Relaxed structures from a DFT study of one CH4 molecule in borophosphosilicate glass with three B and two P to 14 Si (modelled as Si28B6P4O75)

They can include metastable forms, forms that only their symmetry keeps from distorting, and reference structures, such as a clean host or a free molecule. Many lattices were held, and may come from another functional. Learned potentials proposed many of the starting structures, and made any amorphous part.

A cell of the film with one added CH4 (6 B, 1 C, 4 H, 75 O, 4 P and 28 Si atoms), relaxed in r2SCAN+rVV10:
118
Lattice="11.787 -0.1262 0.1582 -0.1263 11.8653 0.0899 0.1592 0.0905 11.5547" pbc="T T T"
Si 10.944 9.63 0.244
Si 3.939 11.695 0.223
H 10.035 6.112 0.325
C 10.836 5.387 0.487
O 9.706 10.623 0.49
O 4.917 1.117 0.598
Si 5.14 2.695 0.569
H -0.055 6.04 0.661
O 8.345 0.888 0.811
O 1.601 3.549 0.929
O 8.431 3.234 1.21
H 10.527 4.67 1.244
Si 5.635 7.271 1.331
O 3.821 10.68 1.466
B 8.608 1.931 1.643
O 4.604 8.454 1.629
O 11.269 8.817 1.587
O 4.986 5.847 1.816
O 0.031 0.185 1.862
O 5.393 3.399 2.037
O 7.055 7.576 2.005
B 4.162 9.604 2.218
P 2.227 3.198 2.331
O 2.936 1.934 2.4
O 3.171 4.458 2.627
P 4.765 4.638 2.777
B 8.118 7.338 2.812
O 8.972 1.745 2.926
B 11.511 8.801 2.904
O 8.552 6.07 3.019
O 1.053 3.371 3.32
O 0.086 7.751 3.312
O 8.764 8.397 3.423
P 11.678 11.478 3.496
O 4.01 9.666 3.584
O 8.336 11.02 3.567
O 10.45 4.365 3.695
O 11.44 9.932 3.721
Si 9.097 0.55 3.999
O 5.209 4.818 4.142
O 1.202 11.873 4.129
O 6.484 9.217 4.222
O 10.688 0.272 4.302
Si 0.066 4.223 4.295
Si 9.328 5.4 4.269
Si 8.049 9.586 4.261
O 0.766 5.635 4.696
Si 5.032 9.535 4.83
Si 11.728 6.921 4.917
O 10.171 6.501 5.135
O 8.256 4.66 5.199
O 8.375 1.046 5.324
Si 1.774 0.063 5.612
O 3.26 0.68 5.706
O 5.143 10.901 5.66
O 11.509 3.21 5.752
O 8.555 9.704 5.795
O 0.444 8.043 5.896
O 4.611 8.38 5.866
O 5.835 1.482 6.123
Si 4.713 0.339 6.332
O 1.56 10.435 6.302
O 0.744 1.034 6.359
Si 7.405 1.443 6.547
Si 7.791 4.441 6.728
Si 0.428 2.548 6.807
O 6.291 5.002 6.935
Si 1.184 9.007 6.957
B 8.534 9.075 7.015
O 7.843 2.879 7.094
O 1.819 3.304 7.128
O 8.551 7.719 7.094
Si 4.13 8.2 7.4
O 2.526 8.261 7.426
O 7.602 0.322 7.687
O 8.809 5.214 7.71
O 4.556 0.061 7.919
O 4.616 6.78 7.934
O 4.032 4.229 8.114
Si 5.23 5.308 8.095
O 0.194 9.177 8.225
O 8.502 9.791 8.171
O 10.216 -0.01 8.3
O 11.289 2.365 8.29
Si 8.986 6.697 8.288
Si 2.448 4.084 8.369
O 4.728 9.347 8.388
O 1.74 5.547 8.567
Si 8.562 11.344 8.612
O 10.521 6.892 8.726
Si 4.175 10.716 9.053
O 0.876 0.583 9.226
Si 11.155 1.005 9.168
O 2.571 10.574 9.287
O 5.977 5.26 9.532
Si 11.491 7.942 9.47
O 8.018 6.952 9.567
O 2.169 3.288 9.778
B 1.704 6.183 9.786
O 0.996 7.322 9.953
O 8.888 3.464 10.193
O 8.207 11.497 10.184
Si 1.621 11.477 10.255
Si 6.912 6.197 10.445
O 4.832 11.061 10.5
O 10.475 1.108 10.631
O 10.664 8.664 10.648
O 2.397 5.636 10.862
Si 2.613 4.045 11.139
H 11.18 4.943 11.104
O 0.666 10.531 11.116
O 2.761 0.402 11.165
Si 9.327 0.144 11.267
O 6.659 2.963 11.254
P 8.03 3.713 11.336
O 6.026 7.243 11.292
O 4.147 3.665 11.432
O 7.628 5.216 11.563

A cell of the film with one added CH4 (6 B, 1 C, 4 H, 75 O, 4 P and 28 Si atoms), relaxed in r2SCAN+rVV10:
118
Lattice="11.787 -0.1262 0.1582 -0.1263 11.8653 0.0899 0.1592 0.0905 11.5547" pbc="T T T"
Si 3.953 11.738 0.235
H 2.776 7.829 0.316
Si 10.874 9.6 0.26
O 9.653 10.625 0.435
O 4.912 1.198 0.534
Si 5.185 2.766 0.509
O 8.315 0.906 0.795
O 1.647 3.437 0.92
H 1.175 7.373 0.931
O 8.491 3.253 1.18
C 2.139 7.796 1.199
Si 5.765 7.341 1.345
O 3.912 10.782 1.528
B 8.614 1.944 1.621
O 4.897 8.642 1.636
H 1.995 8.812 1.576
O 11.052 8.798 1.637
O 5.044 5.986 1.932
O 7.238 7.573 1.928
O 11.757 0.015 2.025
O 5.454 3.509 1.956
H 2.6 7.178 1.971
B 4.29 9.696 2.245
P 2.296 3.202 2.336
O 3.05 1.971 2.483
O 3.203 4.515 2.522
P 4.792 4.688 2.763
B 8.223 7.331 2.824
O 8.96 1.741 2.906
B 11.368 8.773 2.941
O 8.63 6.059 3.044
O 1.121 3.392 3.316
O 11.733 7.595 3.5
O 8.813 8.383 3.5
P 11.626 11.449 3.505
O 4.049 9.674 3.602
O 8.294 11.011 3.564
O 10.487 4.329 3.704
O 11.381 9.91 3.753
Si 9.058 0.548 3.984
O 1.164 11.837 4.118
O 5.174 4.75 4.156
O 10.647 0.265 4.309
Si 0.111 4.208 4.297
Si 9.353 5.34 4.296
O 6.502 9.144 4.263
Si 8.052 9.579 4.287
O 0.788 5.633 4.694
Si 5.052 9.512 4.859
Si 11.701 6.888 4.951
O 8.244 4.591 5.177
O 10.172 6.405 5.229
O 8.321 1.07 5.291
O 3.263 0.611 5.655
O 11.571 3.176 5.746
O 5.201 10.878 5.689
Si 1.646 11.872 5.68
O 8.556 9.76 5.817
O 0.436 8.017 5.914
O 4.578 8.375 5.893
O 5.792 1.477 6.144
Si 4.699 0.304 6.333
O 1.575 10.385 6.294
O 0.749 0.968 6.362
Si 7.37 1.436 6.536
Si 7.761 4.418 6.709
Si 0.468 2.491 6.798
O 6.266 4.994 6.912
O 8.471 7.734 7.046
Si 1.178 8.976 6.975
B 8.503 9.093 7.014
O 7.807 2.863 7.109
O 1.883 3.204 7.11
Si 4.112 8.182 7.431
O 2.508 8.223 7.468
O 7.585 0.293 7.649
O 8.764 5.22 7.678
O 4.487 0.027 7.915
O 4.608 6.763 7.954
O 4.049 4.204 8.133
Si 5.232 5.294 8.099
Si 8.928 6.712 8.234
O 0.191 9.168 8.242
O 8.491 9.777 8.191
O 10.198 -0.017 8.299
O 11.335 2.329 8.286
Si 2.469 4.007 8.357
O 4.707 9.328 8.423
O 1.705 5.447 8.531
Si 8.541 11.341 8.602
O 10.461 6.922 8.654
Si 4.145 10.7 9.08
Si 11.15 0.98 9.173
O 0.844 0.51 9.282
O 2.55 10.524 9.357
O 5.998 5.253 9.528
O 7.987 6.981 9.527
Si 11.439 7.92 9.45
B 1.615 6.079 9.747
O 2.205 3.195 9.761
O 0.888 7.205 9.913
O 8.96 3.52 10.171
O 8.157 11.532 10.161
Si 1.593 11.42 10.326
Si 6.922 6.207 10.435
O 4.821 11.086 10.507
O 10.44 1.125 10.618
O 10.637 8.626 10.653
O 2.275 5.543 10.844
Si 2.613 3.979 11.118
Si 9.285 0.162 11.243
O 2.733 0.366 11.223
O 6.717 2.998 11.209
O 0.643 10.466 11.195
P 8.091 3.748 11.31
O 6.036 7.236 11.301
O 4.18 3.731 11.382
O 7.68 5.247 11.546

A cell of the film with one added CH4 (6 B, 1 C, 4 H, 75 O, 4 P and 28 Si atoms), relaxed in r2SCAN+rVV10:
118
Lattice="11.787 -0.1262 0.1582 -0.1263 11.8653 0.0899 0.1592 0.0905 11.5547" pbc="T T T"
Si 10.96 9.601 0.232
Si 3.982 11.691 0.221
O 4.973 1.127 0.538
Si 5.16 2.711 0.51
O 9.737 10.609 0.519
O 8.322 0.87 0.71
O 1.603 3.587 0.938
O 8.453 3.211 1.162
Si 5.653 7.316 1.176
O 4.868 5.88 1.4
O 4.662 8.52 1.519
O 3.882 10.747 1.523
B 8.614 1.892 1.563
O 11.323 8.768 1.554
O 0.139 0.119 1.812
O 5.417 3.489 1.951
O 7.031 7.474 1.967
B 4.238 9.627 2.198
O 3.029 1.987 2.317
P 2.288 3.236 2.308
P 4.8 4.813 2.542
O 3.215 4.522 2.585
B 8.125 7.244 2.731
O 8.992 1.661 2.836
O 8.571 5.979 2.932
B 11.565 8.749 2.872
O 1.14 3.347 3.328
O 0.132 7.702 3.292
O 8.808 8.31 3.299
P -0.038 11.554 3.291
O 8.377 10.932 3.504
O 10.475 4.289 3.635
O 4.125 9.613 3.569
O 11.504 9.884 3.685
O 5.391 5.29 3.775
Si 9.137 0.472 3.915
O 1.253 11.838 4.108
O 10.734 0.225 4.22
Si 9.332 5.317 4.192
O 6.578 9.06 4.221
Si 8.13 9.483 4.191
Si 0.08 4.16 4.262
H 3.867 2.637 4.446
O 0.762 5.573 4.689
Si 5.134 9.422 4.816
Si 11.723 6.858 4.885
O 10.165 6.431 5.048
O 8.248 4.6 5.139
H 3.304 4.175 5.19
O 8.438 0.973 5.251
C 3.972 3.317 5.292
H 4.992 3.676 5.336
O 3.371 0.398 5.678
O 11.504 3.117 5.692
O 8.695 9.61 5.706
O 5.341 10.759 5.68
Si 1.7 11.837 5.682
O 4.619 8.303 5.845
O 0.4 7.954 5.903
O 5.92 1.343 6.103
H 3.731 2.781 6.2
Si 4.832 0.171 6.33
O 0.91 1.044 6.347
O 1.463 10.362 6.271
Si 7.495 1.349 6.498
Si 7.83 4.365 6.684
Si 0.432 2.518 6.781
Si 1.157 8.931 6.94
B 8.641 8.981 6.925
O 7.9 2.801 7.027
O 6.323 4.899 6.966
O 8.681 7.628 7
O 1.708 3.413 7.177
Si 4.129 8.131 7.376
O 2.526 8.22 7.385
O 7.734 0.25 7.646
O 8.887 5.13 7.629
O 4.616 6.703 7.877
O 4.541 11.817 8.013
Si 5.24 5.247 8.105
O 8.557 9.686 8.086
O 11.241 2.257 8.217
O 4.011 4.2 8.182
Si 9.067 6.611 8.211
O 0.201 9.109 8.231
Si 2.41 4.138 8.402
O 4.725 9.245 8.405
O 10.194 11.692 8.383
O 1.779 5.632 8.607
Si 8.649 11.222 8.569
O 10.576 6.805 8.735
Si 11.189 0.922 9.133
Si 4.214 10.633 9.069
O 0.932 0.584 9.222
O 2.602 10.547 9.271
O 8.066 6.892 9.446
O 5.982 5.261 9.544
Si 11.483 7.904 9.492
O 2.084 3.335 9.795
B 1.722 6.222 9.847
O 0.965 7.321 10.058
O 8.265 11.36 10.137
O 8.923 3.499 10.156
Si 1.656 11.449 10.243
Si 6.969 6.214 10.383
O 4.852 10.988 10.523
O 10.475 1.049 10.577
O 10.628 8.65 10.637
O 2.421 5.66 10.905
Si 2.606 4.061 11.14
O 0.671 10.497 11.064
Si 9.338 0.082 11.225
O 2.794 0.365 11.162
O 6.677 3.002 11.195
O 6.163 7.376 11.155
P 8.057 3.734 11.297
O 4.132 3.623 11.367
O 7.673 5.246 11.53

A cell of the film with one added CH4 (6 B, 1 C, 4 H, 75 O, 4 P and 28 Si atoms), relaxed in r2SCAN+rVV10:
118
Lattice="11.787 -0.1262 0.1582 -0.1263 11.8653 0.0899 0.1592 0.0905 11.5547" pbc="T T T"
Si 10.879 9.695 0.301
Si 3.883 11.784 0.257
O 4.831 1.263 0.494
Si 5.087 2.832 0.504
O 9.672 10.72 0.568
O 8.338 1.013 0.834
O 1.529 3.52 0.933
O 8.36 3.342 1.307
Si 5.571 7.403 1.4
O 11.201 8.875 1.64
O 3.804 10.863 1.577
B 8.594 2.031 1.7
O 4.587 8.634 1.665
O 0.055 0.246 1.91
O 4.874 6.023 1.938
O 5.313 3.569 1.958
O 6.999 7.676 2.071
H 6.288 0.574 2.297
B 4.147 9.764 2.296
P 2.157 3.254 2.35
O 2.898 2.013 2.474
O 3.068 4.552 2.576
P 4.657 4.732 2.782
B 8.055 7.411 2.88
O 9.01 1.812 2.963
B 11.456 8.864 2.957
O 8.462 6.135 3.089
H 4.827 0.939 3.251
C 5.917 0.9 3.268
O 0.98 3.443 3.331
O 0.008 7.81 3.37
H 6.297 1.892 3.512
O 8.723 8.452 3.496
P 11.689 11.543 3.544
O 8.412 11.073 3.619
O 10.385 4.449 3.716
O 4.002 9.787 3.665
O 11.421 10 3.768
H 6.258 0.199 4.02
Si 9.122 0.626 4.048
O 1.346 0.045 4.088
O 5.076 4.791 4.166
Si 9.259 5.461 4.323
O 6.471 9.355 4.3
Si 8.049 9.667 4.327
O 10.717 0.364 4.353
Si 11.783 4.161 4.476
O 0.699 5.691 4.742
Si 5.009 9.603 4.917
Si 11.661 6.978 4.975
O 10.105 6.553 5.201
O 8.199 4.704 5.257
O 8.377 1.109 5.372
Si 1.759 0.113 5.67
O 3.246 0.727 5.796
O 11.437 3.253 5.761
O 4.586 8.394 5.895
O 8.55 9.782 5.865
O 5.081 10.895 5.861
O 0.385 8.099 5.954
O 5.816 1.51 6.23
O 0.723 1.102 6.383
O 1.515 10.49 6.367
Si 4.682 0.384 6.46
Si 7.4 1.481 6.603
Si 0.381 2.612 6.817
Si 7.734 4.479 6.787
O 6.221 5.005 6.998
Si 1.138 9.058 7.012
O 1.753 3.407 7.126
O 8.419 7.774 7.122
B 8.478 9.132 7.069
O 7.829 2.919 7.156
Si 4.091 8.244 7.433
O 2.487 8.31 7.458
O 7.597 0.349 7.73
O 8.721 5.28 7.775
O 4.505 0.134 8.049
O 4.573 6.828 7.976
O 3.959 4.292 8.182
Si 5.171 5.353 8.157
O 8.481 9.823 8.243
O 10.2 0.023 8.338
O 11.254 2.41 8.308
Si 8.875 6.774 8.328
O 0.154 9.232 8.285
Si 2.368 4.16 8.391
O 4.687 9.392 8.425
O 1.664 5.624 8.605
O 10.408 6.998 8.748
Si 8.55 11.381 8.669
Si 4.129 10.74 9.129
O 0.852 0.611 9.237
Si 11.138 1.051 9.189
O 2.525 10.578 9.348
Si 11.386 8.018 9.518
O 5.915 5.332 9.599
O 7.921 7.044 9.612
O 2.063 3.338 9.78
B 1.572 6.224 9.84
O 0.839 7.343 10.029
O 8.195 11.564 10.237
O 8.93 3.614 10.317
Si 1.57 11.503 10.289
Si 6.835 6.287 10.511
O 4.772 11.061 10.587
O 10.467 1.173 10.654
O 10.567 8.75 10.697
O 2.225 5.665 10.928
Si 2.51 4.08 11.148
O 2.695 0.444 11.197
O 0.606 10.574 11.155
Si 9.313 0.235 11.314
O 6.646 3.079 11.251
O 4.074 3.782 11.377
P 8.01 3.835 11.417
O 5.945 7.326 11.362
O 7.575 5.33 11.639
